Relaxed structures: Pnma CaTiO3(010) on Cmce Bi2TeO6(010)

1 cell of CaTiO3(010) on 1 of Bi2TeO6(010), with [001] along [100]; the film is strained by +0.0% and −1.3% in the plane and +0.5% along its normal. The learned potential PET-MAD placed the film on the substrate, for up to three pairs of terminations. DFT then relaxed up to 6 Å on each side of the interface, with the rest of the substrate held and the rest of the film rigid, and the same atoms of each slab alone.

The interface (12 Bi, 10 Ca, 66 O, 6 Te and 10 Ti atoms), relaxed in r2SCAN+rVV10:
104
Lattice="5.362 0 0 0 5.3732 0 0 0 57.6" pbc="T T F"
O 1.271 0.973 7.081
O 3.954 1.718 7.079
Bi 2.907 0.309 8.129
Bi 0.225 2.377 8.138
O 5.21 0.562 9.403
O 2.529 2.119 9.405
O 4.227 3.772 10.721
O 1.545 4.286 10.72
Te 5.325 0.004 11.212
Te 2.643 2.679 11.213
O 3.744 1.099 11.678
O 1.063 1.587 11.676
O 2.681 3.08 13.049
O 0 4.98 13.049
Bi 0 2.739 14.063
Bi 2.681 5.321 14.063
O 1.341 4.03 15.331
O 4.021 4.03 15.331
O 1.341 1.343 15.369
O 4.021 1.343 15.369
Bi 0 0.052 16.637
Bi 2.681 2.635 16.637
O 2.681 0.393 17.651
O 0 2.293 17.651
O 1.341 4.03 19.031
O 4.021 4.03 19.031
Te 2.681 0 19.473
Te 0 2.687 19.473
O 1.341 1.343 19.915
O 4.021 1.343 19.915
O 0 3.08 21.295
O 2.681 4.98 21.295
Bi 2.681 2.739 22.309
Bi 0 5.321 22.309
O 1.341 1.343 23.615
O 4.021 1.343 23.615
O 1.341 4.03 23.576
O 4.021 4.03 23.576
Bi 2.681 0.052 24.882
Bi 0 2.635 24.882
O 0 0.393 25.897
O 2.681 2.293 25.897
O 4.295 3.789 27.29
O 1.618 4.274 27.291
Te 2.716 2.692 27.723
Te 0.036 5.369 27.725
O 3.817 1.09 28.174
O 1.137 1.6 28.171
O 2.813 3.185 29.534
O 0.138 4.884 29.535
Bi 5.175 2.808 30.741
Bi 2.489 5.218 30.692
O 1.295 3.873 31.72
O 3.969 4.185 31.704
O 2.412 0.5 33.011
O 4.994 2.176 32.975
Ca 2.713 2.771 33.206
Ca 5.342 5.277 33.201
O 1.31 3.795 34.669
Ti 2.493 0.106 34.916
Ti 5.243 2.632 34.917
O 3.978 4.224 34.886
O 0.809 1.029 35.028
O 3.542 1.592 35.28
Ca 5.129 0.13 36.896
O 0.12 2.719 36.871
Ca 2.485 2.889 36.908
O 2.153 5.215 36.876
O 3.586 1.553 38.484
O 4.024 4.238 38.482
Ti 5.148 2.682 38.786
Ti 2.466 5.368 38.787
O 0.904 1.12 39.088
O 1.344 3.808 39.09
O 2.871 0.098 40.702
Ca 2.425 2.479 40.702
O 4.742 2.784 40.702
Ca 5.186 5.166 40.703
O 0.908 1.123 42.314
O 1.345 3.809 42.315
Ti 5.146 2.681 42.618
Ti 2.465 5.366 42.618
O 3.589 1.553 42.923
O 4.026 4.24 42.921
Ca 5.108 0.195 44.533
O 0.19 2.579 44.533
Ca 2.507 2.882 44.533
O 2.061 5.263 44.533
O 3.595 1.525 46.11
O 4.018 4.212 46.109
Ti 2.455 0.035 46.411
Ti 5.159 2.723 46.409
O 0.908 1.1 46.746
O 1.344 3.787 46.747
O 2.897 0.069 48.333
O 4.72 2.757 48.333
Ca 2.38 2.507 48.462
Ca 5.237 5.195 48.465
O 0.993 1.255 49.981
O 1.268 3.943 49.98
Ti 5.051 2.597 50.144
Ti 2.567 5.284 50.145
O 3.629 1.536 50.511
O 3.995 4.223 50.507

The strained slab of Pnma CaTiO3(010) alone (10 Ca, 30 O and 10 Ti atoms), relaxed in r2SCAN+rVV10:
50
Lattice="5.362 0 0 0 5.3732 0 0 0 30.72" pbc="T T F"
O 2.804 0.109 6.628
O 4.827 2.795 6.628
Ca 2.571 2.441 6.83
Ca 5.061 5.126 6.83
O 0.872 1.074 8.276
O 1.395 3.761 8.275
Ti 5.163 2.633 8.499
Ti 2.471 5.321 8.5
O 3.555 1.605 8.798
O 4.075 4.292 8.798
Ca 5.133 0.191 10.489
O 0.183 2.586 10.456
Ca 2.499 2.878 10.488
O 2.086 5.271 10.456
O 3.595 1.546 12.059
O 4.033 4.231 12.057
Ti 5.157 2.675 12.361
Ti 2.475 5.361 12.361
O 0.913 1.113 12.663
O 1.353 3.801 12.665
O 2.88 0.09 14.277
Ca 2.434 2.472 14.277
O 4.751 2.777 14.277
Ca 5.195 5.159 14.277
O 0.917 1.116 15.888
O 1.354 3.802 15.889
Ti 5.155 2.674 16.192
Ti 2.474 5.359 16.193
O 3.598 1.546 16.497
O 4.035 4.233 16.496
Ca 5.117 0.188 18.108
O 0.2 2.571 18.108
Ca 2.516 2.875 18.108
O 2.07 5.256 18.108
O 3.604 1.518 19.685
O 4.027 4.205 19.684
Ti 2.464 0.028 19.985
Ti 5.168 2.716 19.984
O 0.917 1.093 20.32
O 1.353 3.78 20.322
O 2.906 0.062 21.908
O 4.729 2.75 21.907
Ca 2.389 2.5 22.037
Ca 5.246 5.188 22.04
O 1.002 1.248 23.556
O 1.277 3.936 23.554
Ti 5.06 2.59 23.719
Ti 2.576 5.277 23.719
O 3.638 1.529 24.085
O 4.004 4.215 24.081

The interface (12 Bi, 10 Ca, 66 O, 6 Te and 10 Ti atoms), relaxed in r2SCAN+rVV10:
104
Lattice="5.362 0 0 0 5.3732 0 0 0 57.6" pbc="T T F"
O 1.271 0.973 6.989
O 3.954 1.718 6.987
Bi 2.907 0.309 8.038
Bi 0.225 2.377 8.046
O 5.21 0.562 9.311
O 2.529 2.119 9.314
O 4.227 3.772 10.63
O 1.545 4.286 10.629
Te 5.325 0.004 11.12
Te 2.643 2.679 11.121
O 3.744 1.099 11.587
O 1.063 1.587 11.584
O 2.681 3.08 12.957
O 0 4.98 12.957
Bi 0 2.739 13.972
Bi 2.681 5.321 13.972
O 1.341 4.03 15.239
O 4.021 4.03 15.239
O 1.341 1.343 15.278
O 4.021 1.343 15.278
Bi 0 0.052 16.545
Bi 2.681 2.635 16.545
O 2.681 0.393 17.559
O 0 2.293 17.559
O 1.341 4.03 18.939
O 4.021 4.03 18.939
Te 2.681 0 19.381
Te 0 2.687 19.381
O 1.341 1.343 19.823
O 4.021 1.343 19.823
O 0 3.08 21.203
O 2.681 4.98 21.203
Bi 2.681 2.739 22.217
Bi 0 5.321 22.217
O 1.341 1.343 23.523
O 4.021 1.343 23.523
O 1.341 4.03 23.485
O 4.021 4.03 23.485
Bi 2.681 0.052 24.791
Bi 0 2.635 24.791
O 0 0.393 25.805
O 2.681 2.293 25.805
O 4.267 3.817 27.136
O 1.595 4.26 27.142
Te 2.709 2.712 27.625
Te 0.027 5.361 27.636
O 3.832 1.125 28.137
O 1.17 1.58 28.133
O 2.851 3.305 29.405
O 0.155 4.785 29.408
Bi 2.188 5.081 30.588
Bi 4.846 2.67 30.904
O 1.38 3.39 31.557
O 4.041 4.503 31.594
O 5.143 1.613 32.86
O 2.495 1.069 33.026
Ti 1.592 2.642 33.42
Ti 4.231 5.326 33.393
O 0.225 4.204 33.798
O 2.907 3.83 33.863
O 4.137 0.406 35.27
O 1.251 2.262 35.259
Ca 4.348 2.725 35.277
Ca 1.643 5.306 35.264
O 3.001 3.745 36.88
Ti 4.123 0.092 37.209
O 2.448 0.991 37.168
Ti 1.54 2.662 37.19
O 0.292 4.202 37.233
O 5.199 1.557 37.532
Ca 1.411 0.2 39.118
O 1.855 2.583 39.118
Ca 4.172 2.886 39.118
O 3.726 5.267 39.118
O 5.251 1.557 40.731
O 0.327 4.242 40.729
Ti 1.451 2.687 41.033
Ti 4.131 5.372 41.034
O 2.569 1.124 41.335
O 3.009 3.812 41.337
O 4.536 0.102 42.949
Ca 4.09 2.484 42.949
O 1.045 2.788 42.949
Ca 1.489 5.171 42.949
O 2.573 1.127 44.561
O 3.01 3.814 44.561
Ti 1.449 2.685 44.864
Ti 4.13 5.37 44.865
O 5.254 1.557 45.17
O 0.329 4.244 45.168
Ca 1.433 0.197 46.738
Ca 4.153 2.886 46.738
O 1.836 2.597 46.759
O 3.746 5.283 46.758
O 5.212 1.619 48.431
O 0.366 4.303 48.43
Ti 1.462 2.655 48.724
Ti 4.128 5.344 48.725
O 2.532 1.095 48.942
O 3.048 3.782 48.943
Ca 4.237 2.469 50.391
Ca 1.353 5.15 50.392
O 4.454 0.122 50.591
O 1.129 2.812 50.591

The strained slab of Pnma CaTiO3(010) alone (10 Ca, 30 O and 10 Ti atoms), relaxed in r2SCAN+rVV10:
50
Lattice="5.362 0 0 0 5.3732 0 0 0 30.72" pbc="T T F"
O 5.297 1.572 6.63
O 0.291 4.26 6.63
Ti 1.357 2.641 6.989
Ti 4.23 5.327 6.989
O 2.663 1.299 7.16
O 2.923 3.986 7.16
Ca 4.048 2.553 8.662
Ca 1.539 5.239 8.664
O 4.564 0.102 8.801
O 1.023 2.789 8.801
O 2.576 1.134 10.391
O 3.013 3.821 10.39
Ti 4.121 0.08 10.726
Ti 1.463 2.768 10.726
O 5.265 1.56 11.036
O 0.323 4.246 11.036
Ca 1.414 0.236 12.611
O 1.858 2.619 12.611
Ca 4.175 2.922 12.611
O 3.729 5.304 12.611
O 5.254 1.593 14.224
O 0.33 4.279 14.222
Ti 4.134 0.035 14.526
Ti 1.454 2.723 14.525
O 2.572 1.161 14.828
O 3.012 3.849 14.83
O 4.539 0.138 16.442
Ca 4.093 2.52 16.442
O 1.048 2.825 16.442
Ca 1.492 5.207 16.442
O 2.576 1.164 18.053
O 3.013 3.85 18.054
Ti 4.133 0.033 18.358
Ti 1.452 2.721 18.357
O 5.257 1.593 18.662
O 0.332 4.28 18.661
Ca 1.436 0.234 20.231
Ca 4.156 2.923 20.231
O 1.839 2.633 20.252
O 3.749 5.32 20.251
O 5.215 1.655 21.924
O 0.369 4.339 21.922
Ti 4.131 0.007 22.218
Ti 1.465 2.691 22.217
O 2.535 1.131 22.434
O 3.051 3.818 22.436
Ca 4.24 2.506 23.884
Ca 1.356 5.187 23.885
O 4.457 0.158 24.084
O 1.133 2.848 24.084
